Relaxed structures from a DFT study of the gas-phase protolysis Al(CH3)2Cl + N2H4 → Al(NH2NH)(CH3)Cl + CH4

They can include metastable forms and fragments. Learned potentials proposed many of the starting structures.

A free molecule (1 Al, 1 C, 1 Cl, 6 H and 2 N atoms, singlet), relaxed in ωB97X-D3(BJ):
11
pbc="F F F"
Al -0.351 0.007 0.468
C -0.945 1.601 -0.453
H -0.518 2.51 0.001
H -0.67 1.585 -1.52
H -2.042 1.698 -0.394
Cl -0.46 -0.047 2.591
N 0 -1.559 -0.382
H -0.019 -2.537 -0.135
N 1.304 -0.957 -0.043
H 1.792 -1.415 0.721
H 1.908 -0.886 -0.854

The reactants' complex (1 Al, 2 C, 1 Cl, 10 H and 2 N atoms, singlet), relaxed in ωB97X-D3(BJ):
16
pbc="F F F"
Al -0.166 0.68 0.05
C 1.707 1.135 -0.259
H 2.363 0.746 0.538
H 1.85 2.229 -0.288
H 2.081 0.74 -1.22
C -1.545 0.91 -1.322
H -2.522 0.491 -1.024
H -1.263 0.451 -2.287
H -1.716 1.982 -1.526
Cl -0.863 1.073 2.071
N 0.569 -1.817 1.4
H 0.204 -2.707 1.722
H 0.422 -1.128 2.134
N -0.18 -1.365 0.267
H 0.223 -1.787 -0.566
H -1.163 -1.633 0.311
